Relaxed structures from a DFT study of interstitial C at the coincidence interface of NiAl(110) with two sheets of graphene

They can include metastable forms and reference structures, such as a clean host or a free molecule. Learned potentials proposed many of the starting structures, and made any amorphous part.

A periodic cell (Al54C81Ni54), relaxed in r2SCAN+rVV10 with the first 58 atoms held:
189
Lattice="8.5725 0 0 0 12.1234 0 -4.1205 0 20.717" pbc="T T T"
C -2.242 1.199 15.523
C -0.816 1.199 15.523
C 2.044 1.199 15.521
C 3.47 1.199 15.521
C -2.959 2.412 15.52
C -0.099 2.412 15.523
C 1.327 2.412 15.523
C 4.187 2.412 15.52
C -2.242 3.624 15.518
C -0.817 3.624 15.521
C 2.045 3.624 15.52
C 3.47 3.624 15.517
C -2.959 4.836 15.518
C -0.098 4.836 15.52
C 1.327 4.836 15.518
C 4.188 4.836 15.517
C -2.242 6.049 15.521
C -0.816 6.049 15.519
C 2.044 6.049 15.517
C 3.47 6.049 15.518
C -2.959 7.262 15.518
C -0.098 7.261 15.52
C 1.327 7.261 15.518
C 4.188 7.262 15.517
C -2.242 8.473 15.518
C -0.817 8.473 15.521
C 2.045 8.473 15.52
C 3.47 8.473 15.517
C -2.959 9.685 15.52
C -0.099 9.686 15.523
C 1.327 9.686 15.523
C 4.187 9.686 15.52
C -2.242 10.898 15.523
C -0.816 10.898 15.523
C 2.044 10.899 15.521
C 3.47 10.899 15.521
C -2.96 12.11 15.522
C -0.098 12.11 15.523
C 1.327 12.11 15.521
C 4.188 12.11 15.52
Al -2.02 2.006 19.077
Al 0.838 2.009 19.075
Al 3.696 2.007 19.075
Al -2.019 6.049 19.073
Al 0.839 6.049 19.079
Al 3.695 6.049 19.073
Al -2.02 10.091 19.077
Al 0.838 10.088 19.075
Al 3.696 10.09 19.075
Ni -3.449 4.03 19.255
Ni -0.593 4.028 19.253
Ni 2.267 4.027 19.254
Ni -3.449 8.068 19.255
Ni -0.593 8.07 19.253
Ni 2.267 8.07 19.254
Ni -3.45 12.11 19.255
Ni -0.588 12.11 19.254
Ni 2.263 12.11 19.255
Al 2.101 4.03 0.449
Al 4.956 4.028 0.45
Al 2.101 8.07 0.45
Al 2.101 12.109 0.449
Ni 0.676 2.008 0.474
Ni 3.526 2.008 0.474
Ni 6.387 2.008 0.475
Al 7.818 4.027 0.451
Ni 6.388 6.046 0.472
Ni 0.671 6.051 0.473
Ni 3.53 6.051 0.474
Al 4.961 8.069 0.451
Al 7.813 8.07 0.451
Ni 0.67 10.088 0.474
Ni 3.531 10.088 0.474
Ni 6.387 10.093 0.473
Al 4.956 12.112 0.452
Al 7.817 12.112 0.451
Al 2.101 2.009 2.492
Al 4.945 2.009 2.483
Al 7.829 2.009 2.483
Ni 0.68 4.03 2.467
Ni 3.522 4.03 2.467
Ni 6.387 4.023 2.462
Al 4.961 6.048 2.48
Al 7.814 6.048 2.48
Al 2.101 6.051 2.477
Ni 0.669 8.071 2.469
Ni 3.533 8.07 2.469
Ni 6.387 8.07 2.473
Al 2.101 10.09 2.478
Al 4.961 10.093 2.481
Al 7.813 10.093 2.481
Ni 0.68 12.111 2.467
Ni 3.522 12.111 2.468
Ni 6.387 12.119 2.463
Ni 0.695 2.011 4.541
Ni 3.507 2.011 4.541
Ni 6.387 2.01 4.47
Al -0.747 4.034 4.489
Al 2.101 4.034 4.519
Al 4.949 4.034 4.489
Ni 0.679 6.066 4.494
Ni 3.524 6.066 4.495
Ni 6.387 6.053 4.507
Al -0.76 8.072 4.501
Al 2.101 8.072 4.491
Al 4.962 8.073 4.501
Ni 0.678 10.078 4.496
Ni 3.524 10.078 4.495
Ni 6.387 10.092 4.509
Al -0.746 12.11 4.49
Al 2.101 12.11 4.52
Al 4.949 12.11 4.49
Ni 0.663 -0.001 6.534
Ni 3.54 -0.001 6.534
Al -0.79 2.011 6.475
Al 4.993 2.011 6.474
Ni 0.661 4.024 6.532
Ni 3.541 4.023 6.532
Ni 6.388 4.052 6.476
Al 2.101 6.039 6.515
Al -0.75 6.061 6.515
Al 4.953 6.061 6.516
Ni 0.686 8.073 6.517
Ni 3.516 8.073 6.517
Ni 6.387 8.073 6.524
Al -0.75 10.085 6.518
Al 2.102 10.107 6.514
Al 4.952 10.085 6.517
Ni 6.387 12.092 6.476
Al 2.101 2.012 6.623
Ni 6.388 2.012 8.421
Ni 0.682 6.042 8.434
Ni 3.52 6.041 8.433
Ni 6.388 6.101 8.43
Ni 6.387 10.043 8.432
Ni 0.689 10.105 8.435
Ni 3.514 10.106 8.435
Ni 0.356 2.007 8.536
Ni 3.847 2.01 8.534
Al 2.1 4.042 8.648
Al -0.817 4.096 8.627
Al 5.021 4.098 8.628
Al -0.73 8.075 8.63
Al 2.101 8.07 8.637
Al 4.932 8.073 8.63
Al -0.819 12.046 8.626
Al 5.021 12.047 8.626
Al 2.102 12.11 8.656
C 2.102 2.016 8.95
C -0.828 1.181 12.195
C 0.596 1.181 12.197
C 3.458 1.181 12.197
C 4.882 1.181 12.194
C -1.548 2.392 12.193
C 1.315 2.392 12.203
C 2.739 2.392 12.202
C 5.601 2.392 12.194
C -0.829 3.605 12.19
C 0.596 3.604 12.194
C 3.458 3.604 12.195
C 4.882 3.605 12.189
C -1.547 4.818 12.187
C 1.314 4.817 12.186
C 2.739 4.817 12.185
C 5.601 4.818 12.187
C -0.828 6.029 12.185
C 0.595 6.029 12.181
C 3.458 6.029 12.181
C 4.882 6.029 12.185
C -1.547 7.241 12.18
C 1.315 7.242 12.178
C 2.739 7.242 12.178
C 5.601 7.241 12.18
C -0.829 8.454 12.178
C 0.596 8.454 12.178
C 3.458 8.454 12.179
C 4.883 8.454 12.177
C -1.547 9.667 12.181
C 1.315 9.667 12.18
C 2.739 9.667 12.18
C 5.601 9.667 12.181
C -0.828 10.879 12.185
C 0.596 10.879 12.182
C 3.458 10.878 12.183
C 4.882 10.878 12.185
C -1.547 12.091 12.189
C 1.314 12.091 12.187
C 2.74 12.091 12.186
C 5.601 12.091 12.189

A periodic cell (Al54C81Ni54), relaxed in r2SCAN+rVV10 with the first 58 atoms held:
189
Lattice="8.5725 0 0 0 12.1234 0 -4.1205 0 20.717" pbc="T T T"
C -2.242 1.199 15.523
C -0.816 1.199 15.523
C 2.044 1.199 15.521
C 3.47 1.199 15.521
C -2.959 2.412 15.52
C -0.099 2.412 15.523
C 1.327 2.412 15.523
C 4.187 2.412 15.52
C -2.242 3.624 15.518
C -0.817 3.624 15.521
C 2.045 3.624 15.52
C 3.47 3.624 15.517
C -2.959 4.836 15.518
C -0.098 4.836 15.52
C 1.327 4.836 15.518
C 4.188 4.836 15.517
C -2.242 6.049 15.521
C -0.816 6.049 15.519
C 2.044 6.049 15.517
C 3.47 6.049 15.518
C -2.959 7.262 15.518
C -0.098 7.261 15.52
C 1.327 7.261 15.518
C 4.188 7.262 15.517
C -2.242 8.473 15.518
C -0.817 8.473 15.521
C 2.045 8.473 15.52
C 3.47 8.473 15.517
C -2.959 9.685 15.52
C -0.099 9.686 15.523
C 1.327 9.686 15.523
C 4.187 9.686 15.52
C -2.242 10.898 15.523
C -0.816 10.898 15.523
C 2.044 10.899 15.521
C 3.47 10.899 15.521
C -2.96 12.11 15.522
C -0.098 12.11 15.523
C 1.327 12.11 15.521
C 4.188 12.11 15.52
Al -2.02 2.006 19.077
Al 0.838 2.009 19.075
Al 3.696 2.007 19.075
Al -2.019 6.049 19.073
Al 0.839 6.049 19.079
Al 3.695 6.049 19.073
Al -2.02 10.091 19.077
Al 0.838 10.088 19.075
Al 3.696 10.09 19.075
Ni -3.449 4.03 19.255
Ni -0.593 4.028 19.253
Ni 2.267 4.027 19.254
Ni -3.449 8.068 19.255
Ni -0.593 8.07 19.253
Ni 2.267 8.07 19.254
Ni -3.45 12.11 19.255
Ni -0.588 12.11 19.254
Ni 2.263 12.11 19.255
Al 2.101 4.027 0.449
Al 4.956 4.029 0.45
Al 2.101 8.071 0.449
Al 4.956 8.068 0.45
Al 2.101 12.11 0.449
Ni 0.67 2.005 0.474
Ni 3.531 2.006 0.474
Ni 6.387 2.011 0.473
Al 7.818 4.029 0.451
Ni 0.676 6.049 0.474
Ni 3.525 6.049 0.474
Ni 6.388 6.049 0.475
Al 7.818 8.068 0.451
Ni 0.67 10.092 0.474
Ni 3.531 10.092 0.475
Ni 6.387 10.086 0.473
Al 4.961 12.11 0.453
Al 7.812 12.11 0.451
Al 2.101 2.006 2.477
Al 4.961 2.01 2.481
Al 7.813 2.01 2.481
Ni 0.68 4.028 2.467
Ni 3.522 4.028 2.467
Ni 6.387 4.035 2.462
Al 2.101 6.049 2.492
Al 4.945 6.049 2.482
Al 7.829 6.049 2.482
Ni 0.679 8.07 2.467
Ni 3.522 8.07 2.467
Ni 6.387 8.062 2.462
Al 2.101 10.091 2.478
Al 4.961 10.088 2.481
Al 7.813 10.088 2.481
Ni 0.669 12.111 2.47
Ni 3.533 12.11 2.47
Ni 6.387 12.111 2.474
Ni 0.678 1.993 4.495
Ni 3.524 1.993 4.495
Ni 6.388 2.006 4.508
Al -0.747 4.025 4.489
Al 2.101 4.025 4.519
Al 4.949 4.025 4.489
Ni 0.695 6.049 4.54
Ni 3.507 6.049 4.54
Ni 6.387 6.049 4.469
Al -0.747 8.072 4.489
Al 2.101 8.072 4.519
Al 4.949 8.072 4.489
Ni 0.678 10.105 4.495
Ni 3.524 10.105 4.495
Ni 6.387 10.091 4.509
Al -0.76 12.11 4.502
Al 2.101 12.11 4.492
Al 4.962 12.111 4.502
Al -0.75 1.998 6.517
Al 2.101 2.021 6.514
Al 4.952 1.999 6.516
Ni 0.66 4.036 6.532
Ni 3.542 4.036 6.531
Ni 6.388 4.007 6.477
Al -0.79 6.049 6.474
Al 4.994 6.048 6.474
Ni 0.661 8.061 6.532
Ni 3.542 8.061 6.532
Ni 6.387 8.091 6.476
Al -0.75 10.098 6.517
Al 2.101 10.076 6.514
Al 4.952 10.099 6.517
Ni 0.687 12.11 6.518
Ni 3.515 12.11 6.518
Ni 6.387 12.11 6.525
Al 2.101 6.048 6.62
Ni 0.688 2.018 8.434
Ni 3.516 2.017 8.434
Ni 6.387 1.96 8.432
Ni 6.388 6.048 8.42
Ni 0.688 10.08 8.434
Ni 3.515 10.08 8.434
Ni 6.388 10.137 8.432
Ni 0.355 6.047 8.536
Ni 3.848 6.05 8.534
Al -0.818 3.96 8.629
Al 2.103 4.02 8.645
Al 5.019 3.961 8.627
Al -0.816 8.136 8.627
Al 2.101 8.076 8.646
Al 5.02 8.137 8.628
Al -0.731 12.11 8.627
Al 2.101 12.111 8.642
Al 4.934 12.11 8.628
C 2.102 6.048 8.94
C -1.565 0.019 12.181
C 1.297 0.019 12.178
C 2.722 0.019 12.177
C 5.583 0.019 12.181
C -0.846 1.232 12.182
C 0.578 1.232 12.18
C 3.44 1.232 12.18
C 4.864 1.232 12.182
C -1.565 2.443 12.183
C 1.297 2.444 12.184
C 2.721 2.443 12.184
C 5.584 2.443 12.184
C -0.847 3.656 12.184
C 0.579 3.656 12.186
C 3.44 3.656 12.186
C 4.865 3.656 12.183
C -1.565 4.869 12.188
C 1.297 4.869 12.192
C 2.721 4.869 12.192
C 5.583 4.869 12.188
C -0.846 6.081 12.193
C 0.578 6.081 12.193
C 3.441 6.081 12.194
C 4.864 6.081 12.193
C -1.565 7.293 12.188
C 1.297 7.293 12.191
C 2.721 7.293 12.191
C 5.583 7.293 12.188
C -0.847 8.506 12.184
C 0.579 8.506 12.185
C 3.44 8.506 12.186
C 4.865 8.506 12.183
C -1.565 9.718 12.183
C 1.297 9.718 12.183
C 2.721 9.718 12.184
C 5.584 9.718 12.184
C -0.846 10.93 12.182
C 0.578 10.93 12.18
C 3.44 10.93 12.18
C 4.864 10.93 12.181

A periodic cell (Al54C81Ni54), relaxed in r2SCAN+rVV10 with the first 58 atoms held:
189
Lattice="8.5725 0 0 0 12.1234 0 -4.1205 0 20.717" pbc="T T T"
C -2.242 1.199 15.523
C -0.816 1.199 15.523
C 2.044 1.199 15.521
C 3.47 1.199 15.521
C -2.959 2.412 15.52
C -0.099 2.412 15.523
C 1.327 2.412 15.523
C 4.187 2.412 15.52
C -2.242 3.624 15.518
C -0.817 3.624 15.521
C 2.045 3.624 15.52
C 3.47 3.624 15.517
C -2.959 4.836 15.518
C -0.098 4.836 15.52
C 1.327 4.836 15.518
C 4.188 4.836 15.517
C -2.242 6.049 15.521
C -0.816 6.049 15.519
C 2.044 6.049 15.517
C 3.47 6.049 15.518
C -2.959 7.262 15.518
C -0.098 7.261 15.52
C 1.327 7.261 15.518
C 4.188 7.262 15.517
C -2.242 8.473 15.518
C -0.817 8.473 15.521
C 2.045 8.473 15.52
C 3.47 8.473 15.517
C -2.959 9.685 15.52
C -0.099 9.686 15.523
C 1.327 9.686 15.523
C 4.187 9.686 15.52
C -2.242 10.898 15.523
C -0.816 10.898 15.523
C 2.044 10.899 15.521
C 3.47 10.899 15.521
C -2.96 12.11 15.522
C -0.098 12.11 15.523
C 1.327 12.11 15.521
C 4.188 12.11 15.52
Al -2.02 2.006 19.077
Al 0.838 2.009 19.075
Al 3.696 2.007 19.075
Al -2.019 6.049 19.073
Al 0.839 6.049 19.079
Al 3.695 6.049 19.073
Al -2.02 10.091 19.077
Al 0.838 10.088 19.075
Al 3.696 10.09 19.075
Ni -3.449 4.03 19.255
Ni -0.593 4.028 19.253
Ni 2.267 4.027 19.254
Ni -3.449 8.068 19.255
Ni -0.593 8.07 19.253
Ni 2.267 8.07 19.254
Ni -3.45 12.11 19.255
Ni -0.588 12.11 19.254
Ni 2.263 12.11 19.255
Al 4.958 4.027 0.449
Al 4.958 8.07 0.449
Ni 0.672 2.01 0.473
Ni 3.529 2.005 0.475
Ni 6.388 2.005 0.474
Al 2.103 4.029 0.451
Al 7.814 4.029 0.451
Ni 0.672 6.048 0.475
Ni 3.532 6.048 0.475
Ni 6.384 6.048 0.475
Al 2.103 8.068 0.451
Al 7.814 8.068 0.451
Ni 0.672 10.086 0.473
Ni 3.528 10.091 0.474
Ni 6.388 10.091 0.474
Al 2.098 12.11 0.451
Al 4.958 12.11 0.451
Al 7.818 12.11 0.451
Al 2.098 2.009 2.481
Al 4.958 2.006 2.478
Al 7.818 2.009 2.481
Ni 0.672 4.034 2.463
Ni 3.537 4.027 2.467
Ni 6.379 4.027 2.467
Al 2.114 6.048 2.484
Al 4.958 6.048 2.493
Al 7.803 6.048 2.484
Ni 0.672 8.061 2.463
Ni 3.537 8.069 2.467
Ni 6.379 8.069 2.467
Al 2.098 10.087 2.481
Al 4.958 10.09 2.478
Al 7.818 10.087 2.481
Ni 0.672 12.11 2.473
Ni 3.526 12.11 2.47
Ni 6.391 12.109 2.47
Ni 0.672 2.006 4.509
Ni 3.535 1.992 4.496
Ni 6.382 1.992 4.496
Al -0.766 4.024 4.49
Al 2.111 4.024 4.491
Al 4.959 4.024 4.52
Ni 0.673 6.048 4.472
Ni 3.553 6.048 4.544
Ni 6.364 6.048 4.543
Al -0.766 8.071 4.491
Al 2.111 8.071 4.491
Al 4.959 8.071 4.52
Ni 0.672 10.089 4.509
Ni 3.536 10.104 4.495
Ni 6.382 10.103 4.496
Al -0.753 12.11 4.502
Al 2.097 12.109 4.502
Al 4.958 12.109 4.492
Al -0.762 1.998 6.517
Al 2.107 1.998 6.517
Al 4.959 2.019 6.514
Ni 0.672 4.006 6.477
Ni 3.521 4.035 6.534
Ni 6.397 4.035 6.534
Al -0.722 6.047 6.476
Al 2.068 6.048 6.479
Ni 0.672 8.089 6.476
Ni 3.521 8.06 6.533
Ni 6.397 8.059 6.534
Al -0.762 10.097 6.518
Al 2.107 10.097 6.516
Al 4.958 10.076 6.514
Ni 0.673 12.109 6.525
Ni 3.543 12.109 6.518
Ni 6.373 12.109 6.518
Al 4.959 6.047 6.627
Ni 0.673 1.956 8.433
Ni 3.543 2.016 8.433
Ni 6.373 2.019 8.434
Ni 0.672 6.047 8.424
Ni 0.675 10.138 8.433
Ni 3.543 10.078 8.433
Ni 6.373 10.076 8.434
Ni 3.215 6.046 8.542
Ni 6.706 6.049 8.538
Al -0.695 3.959 8.629
Al 2.039 3.96 8.624
Al -0.694 8.137 8.63
Al 2.041 8.133 8.624
Al -0.785 12.108 8.627
Al 2.128 12.109 8.632
Al 4.96 12.109 8.64
Al 4.959 4.02 8.655
Al 4.957 8.074 8.655
C 4.961 6.047 8.956
C -1.618 0.018 12.183
C 1.243 0.018 12.18
C 2.668 0.018 12.179
C 5.529 0.018 12.183
C -0.9 1.231 12.184
C 0.524 1.231 12.181
C 3.387 1.231 12.181
C 4.811 1.231 12.184
C -1.619 2.442 12.184
C 1.243 2.443 12.182
C 2.667 2.443 12.182
C 5.53 2.442 12.185
C -0.9 3.655 12.182
C 0.525 3.655 12.182
C 3.386 3.655 12.183
C 4.811 3.655 12.182
C -1.619 4.868 12.186
C 1.243 4.868 12.183
C 2.668 4.868 12.184
C 5.529 4.868 12.189
C -0.9 6.08 12.186
C 0.524 6.08 12.183
C 3.387 6.08 12.19
C 4.81 6.08 12.193
C -1.619 7.292 12.186
C 1.243 7.292 12.183
C 2.668 7.292 12.184
C 5.529 7.292 12.189
C -0.9 8.505 12.182
C 0.525 8.505 12.182
C 3.386 8.505 12.183
C 4.811 8.505 12.182
C -1.619 9.717 12.183
C 1.243 9.717 12.182
C 2.667 9.717 12.183
C 5.53 9.717 12.185
C -0.9 10.929 12.184
C 0.524 10.929 12.181
C 3.387 10.928 12.182
C 4.811 10.929 12.184

A periodic cell (Al54C81Ni54), relaxed in r2SCAN+rVV10 with the first 58 atoms held:
189
Lattice="8.5725 0 0 0 12.1234 0 -4.1205 0 20.717" pbc="T T T"
C -2.242 1.199 15.523
C -0.816 1.199 15.523
C 2.044 1.199 15.521
C 3.47 1.199 15.521
C -2.959 2.412 15.52
C -0.099 2.412 15.523
C 1.327 2.412 15.523
C 4.187 2.412 15.52
C -2.242 3.624 15.518
C -0.817 3.624 15.521
C 2.045 3.624 15.52
C 3.47 3.624 15.517
C -2.959 4.836 15.518
C -0.098 4.836 15.52
C 1.327 4.836 15.518
C 4.188 4.836 15.517
C -2.242 6.049 15.521
C -0.816 6.049 15.519
C 2.044 6.049 15.517
C 3.47 6.049 15.518
C -2.959 7.262 15.518
C -0.098 7.261 15.52
C 1.327 7.261 15.518
C 4.188 7.262 15.517
C -2.242 8.473 15.518
C -0.817 8.473 15.521
C 2.045 8.473 15.52
C 3.47 8.473 15.517
C -2.959 9.685 15.52
C -0.099 9.686 15.523
C 1.327 9.686 15.523
C 4.187 9.686 15.52
C -2.242 10.898 15.523
C -0.816 10.898 15.523
C 2.044 10.899 15.521
C 3.47 10.899 15.521
C -2.96 12.11 15.522
C -0.098 12.11 15.523
C 1.327 12.11 15.521
C 4.188 12.11 15.52
Al -2.02 2.006 19.077
Al 0.838 2.009 19.075
Al 3.696 2.007 19.075
Al -2.019 6.049 19.073
Al 0.839 6.049 19.079
Al 3.695 6.049 19.073
Al -2.02 10.091 19.077
Al 0.838 10.088 19.075
Al 3.696 10.09 19.075
Ni -3.449 4.03 19.255
Ni -0.593 4.028 19.253
Ni 2.267 4.027 19.254
Ni -3.449 8.068 19.255
Ni -0.593 8.07 19.253
Ni 2.267 8.07 19.254
Ni -3.45 12.11 19.255
Ni -0.588 12.11 19.254
Ni 2.263 12.11 19.255
Al 4.96 4.028 0.45
Al 7.816 4.03 0.449
Al 7.815 8.07 0.45
Al 2.099 12.112 0.45
Al 7.815 12.109 0.449
Ni 0.668 2.008 0.474
Ni 3.53 2.008 0.475
Ni 6.39 2.008 0.474
Al 2.099 4.027 0.45
Ni 3.529 6.046 0.472
Ni 0.673 6.051 0.473
Ni 6.386 6.051 0.473
Al 2.103 8.07 0.451
Al 4.955 8.069 0.451
Ni 0.673 10.088 0.474
Ni 3.53 10.093 0.473
Ni 6.385 10.088 0.474
Al 4.96 12.112 0.452
Al 2.087 2.009 2.483
Al 4.971 2.009 2.483
Al 7.815 2.009 2.492
Ni 0.664 4.029 2.466
Ni 3.529 4.022 2.462
Ni 6.394 4.03 2.466
Al 2.103 6.048 2.48
Al 4.956 6.048 2.48
Al 7.816 6.051 2.477
Ni 0.675 8.07 2.469
Ni 3.529 8.07 2.473
Ni 6.383 8.07 2.469
Al 2.103 10.093 2.481
Al 4.956 10.093 2.481
Al 7.815 10.09 2.478
Ni 0.664 12.111 2.467
Ni 3.529 12.118 2.463
Ni 6.394 12.111 2.467
Ni 0.649 2.01 4.54
Ni 3.529 2.009 4.469
Ni 6.41 2.01 4.54
Al -0.757 4.034 4.519
Al 2.091 4.033 4.489
Al 4.968 4.033 4.489
Ni 0.666 6.066 4.495
Ni 3.529 6.052 4.507
Ni 6.393 6.066 4.494
Al -0.757 8.071 4.491
Al 2.104 8.072 4.501
Al 4.954 8.071 4.501
Ni 0.666 10.077 4.495
Ni 3.529 10.091 4.509
Ni 6.392 10.077 4.495
Al -0.757 12.109 4.519
Al 2.09 12.109 4.489
Al 4.968 12.11 4.49
Al 2.134 2.01 6.474
Al 4.924 2.01 6.474
Ni 0.683 4.023 6.531
Ni 6.376 4.023 6.531
Ni 3.529 4.052 6.474
Al -0.757 6.038 6.514
Al 2.095 6.06 6.515
Al 4.964 6.06 6.514
Ni 0.658 8.072 6.517
Ni 3.529 8.072 6.524
Ni 6.4 8.072 6.517
Al -0.757 10.106 6.514
Al 2.094 10.084 6.516
Al 4.964 10.084 6.517
Ni 0.681 12.121 6.532
Ni 3.529 12.092 6.475
Ni 6.377 12.122 6.533
Al -0.757 2.011 6.623
Ni 3.529 2.011 8.419
Ni 0.661 6.04 8.433
Ni 6.396 6.041 8.433
Ni 3.53 6.101 8.429
Ni 3.528 10.042 8.431
Ni 0.656 10.105 8.434
Ni 6.403 10.105 8.434
Ni 0.988 2.009 8.534
Ni 6.07 2.006 8.534
Al -0.758 4.041 8.648
Al 2.163 4.097 8.626
Al 4.897 4.096 8.625
Al -0.757 8.07 8.635
Al 2.074 8.072 8.63
Al 4.985 8.074 8.63
Al 2.162 12.046 8.624
Al 4.894 12.045 8.625
Al -0.756 12.109 8.655
C -0.757 2.014 8.95
C -2.202 1.145 12.199
C 0.661 1.145 12.199
C 2.085 1.145 12.197
C 4.947 1.145 12.196
C -1.482 2.356 12.204
C -0.059 2.356 12.205
C 2.804 2.356 12.195
C 4.227 2.356 12.195
C -2.201 3.568 12.197
C 0.66 3.568 12.197
C 2.085 3.569 12.192
C 4.946 3.569 12.191
C -1.483 4.781 12.188
C -0.058 4.781 12.188
C 2.803 4.782 12.189
C 4.228 4.782 12.189
C -2.202 5.994 12.183
C 0.661 5.994 12.183
C 2.085 5.994 12.187
C 4.947 5.994 12.187
C -1.483 7.206 12.18
C -0.058 7.206 12.181
C 2.803 7.205 12.182
C 4.228 7.205 12.183
C -2.201 8.418 12.181
C 0.66 8.418 12.181
C 2.085 8.418 12.18
C 4.946 8.418 12.179
C -1.482 9.631 12.183
C -0.059 9.631 12.183
C 2.804 9.631 12.184
C 4.227 9.631 12.184
C -2.202 10.842 12.185
C 0.661 10.842 12.185
C 2.085 10.842 12.188
C 4.947 10.842 12.188
C -1.483 12.056 12.189
C -0.058 12.056 12.189
C 2.803 12.055 12.191
C 4.228 12.055 12.191

A slab (Al54C81Ni54), relaxed in r2SCAN+rVV10 with the first 58 atoms held:
189
Lattice="8.5725 0 0 0 12.1234 0 0 0 30.2" pbc="T T F"
C 2.044 1.199 9.864
C 3.47 1.199 9.864
C 6.331 1.199 9.865
C 7.757 1.199 9.866
C 1.327 2.412 9.865
C 4.187 2.412 9.863
C 5.614 2.412 9.862
C 8.474 2.412 9.865
C 2.045 3.624 9.863
C 3.47 3.624 9.86
C 6.331 3.624 9.861
C 7.756 3.624 9.864
C 1.327 4.836 9.861
C 4.188 4.836 9.86
C 5.614 4.836 9.861
C 8.475 4.836 9.862
C 2.044 6.049 9.86
C 3.47 6.049 9.861
C 6.331 6.049 9.863
C 7.757 6.049 9.862
C 1.327 7.261 9.861
C 4.188 7.262 9.86
C 5.614 7.262 9.861
C 8.475 7.261 9.862
C 2.045 8.473 9.863
C 3.47 8.473 9.86
C 6.331 8.473 9.861
C 7.756 8.473 9.864
C 1.327 9.686 9.865
C 4.187 9.686 9.863
C 5.614 9.685 9.862
C 8.474 9.686 9.865
C 2.044 10.899 9.864
C 3.47 10.899 9.864
C 6.331 10.898 9.865
C 7.757 10.898 9.866
C 1.327 12.11 9.864
C 4.188 12.11 9.863
C 5.613 12.11 9.865
C 8.475 12.11 9.866
Al 0.838 2.009 13.417
Al 3.696 2.007 13.418
Al 6.553 2.006 13.42
Al 0.839 6.049 13.422
Al 3.695 6.049 13.416
Al 6.554 6.049 13.416
Al 0.838 10.088 13.417
Al 3.696 10.09 13.418
Al 6.553 10.091 13.42
Ni 2.267 4.027 13.597
Ni 5.124 4.03 13.598
Ni 7.98 4.028 13.596
Ni 2.267 8.07 13.597
Ni 5.124 8.068 13.598
Ni 7.98 8.07 13.596
Ni 2.263 12.11 13.598
Ni 5.123 12.11 13.597
Ni 7.985 12.11 13.596
C 0.537 1.143 6.494
C 3.399 1.143 6.494
C 4.824 1.143 6.494
C 7.685 1.143 6.494
C 1.256 2.355 6.493
C 2.68 2.355 6.493
C 5.542 2.355 6.493
C 6.967 2.355 6.493
C 0.537 3.567 6.492
C 3.399 3.567 6.492
C 4.824 3.567 6.492
C 7.685 3.567 6.493
C 1.256 4.78 6.492
C 2.68 4.779 6.492
C 5.542 4.78 6.492
C 6.967 4.779 6.492
C 0.537 5.992 6.492
C 3.399 5.992 6.492
C 4.824 5.992 6.492
C 7.685 5.992 6.492
C 1.256 7.204 6.492
C 2.68 7.204 6.492
C 5.542 7.204 6.492
C 6.967 7.204 6.492
C 0.537 8.416 6.492
C 3.399 8.417 6.492
C 4.824 8.416 6.492
C 7.685 8.417 6.492
C 1.256 9.629 6.493
C 2.68 9.629 6.493
C 5.542 9.629 6.493
C 6.967 9.629 6.493
C 0.537 10.841 6.494
C 3.399 10.841 6.494
C 4.824 10.841 6.494
C 7.685 10.841 6.494
C 1.256 12.054 6.494
C 2.68 12.053 6.494
C 5.542 12.054 6.494
C 6.967 12.053 6.494
Ni 2.267 2.006 15.534
Ni 5.124 2.011 15.532
Ni 7.98 2.006 15.533
Al 0.837 4.027 15.509
Al 3.693 4.03 15.512
Al 6.554 4.029 15.511
Ni 2.264 6.049 15.535
Ni 5.124 6.049 15.536
Ni 7.984 6.049 15.535
Al 0.837 8.071 15.509
Al 3.693 8.069 15.512
Al 6.555 8.069 15.512
Ni 2.268 10.092 15.533
Ni 5.124 10.088 15.532
Ni 7.98 10.093 15.534
Al 0.837 12.111 15.511
Al 3.697 12.111 15.512
Al 6.55 12.111 15.511
Al 0.838 2.008 17.537
Al 3.697 2.01 17.54
Al 6.55 2.01 17.54
Ni 2.259 4.029 17.527
Ni 5.124 4.036 17.523
Ni 7.988 4.029 17.526
Al 3.682 6.05 17.545
Al 6.565 6.05 17.545
Ni 2.259 8.07 17.526
Ni 5.124 8.064 17.523
Ni 7.988 8.07 17.527
Al 0.837 10.092 17.537
Al 3.697 10.089 17.54
Al 6.55 10.089 17.54
Ni 2.27 12.111 17.528
Ni 5.124 12.111 17.532
Ni 7.978 12.111 17.528
Al 0.837 6.05 17.554
Al 3.685 4.027 19.549
Al 6.563 4.026 19.549
Ni 5.124 6.05 19.532
Al 3.685 8.074 19.549
Al 6.562 8.074 19.549
Al 0.837 12.112 19.549
Ni 2.261 1.994 19.553
Ni 5.123 2.008 19.566
Ni 7.987 1.994 19.552
Al 0.837 4.026 19.578
Ni 2.244 6.05 19.602
Ni 8.004 6.051 19.602
Al 0.837 8.074 19.578
Ni 2.26 10.106 19.552
Ni 5.124 10.092 19.566
Ni 7.986 10.107 19.553
Al 3.699 12.111 19.559
Al 6.549 12.112 19.559
Ni 5.124 4.009 21.537
Al 3.728 6.051 21.535
Al 6.519 6.05 21.535
Ni 5.124 8.092 21.537
Al 0.837 2.023 21.569
Al 3.689 2.001 21.573
Al 6.559 2.001 21.572
Ni 2.276 4.039 21.594
Ni 7.971 4.038 21.592
Ni 2.276 8.063 21.593
Ni 7.971 8.062 21.594
Al 0.838 10.078 21.569
Al 3.688 10.1 21.572
Al 6.559 10.1 21.573
Ni 2.252 12.112 21.578
Ni 5.124 12.112 21.583
Ni 7.996 12.112 21.578
Al 0.837 6.051 21.684
Ni 2.251 2.02 23.487
Ni 5.125 1.961 23.485
Ni 7.996 2.02 23.487
Ni 5.124 6.051 23.477
Ni 2.252 10.082 23.487
Ni 5.122 10.14 23.485
Ni 7.996 10.081 23.487
Ni 2.581 6.048 23.597
Ni 7.666 6.054 23.597
Al 0.836 4.023 23.715
Al 3.757 3.961 23.692
Al 6.493 3.963 23.69
Al 0.839 8.078 23.715
Al 3.754 8.138 23.69
Al 6.491 8.14 23.692
Al 0.837 12.112 23.706
Al 3.669 12.113 23.693
Al 6.579 12.111 23.693
C 0.837 6.051 24.017
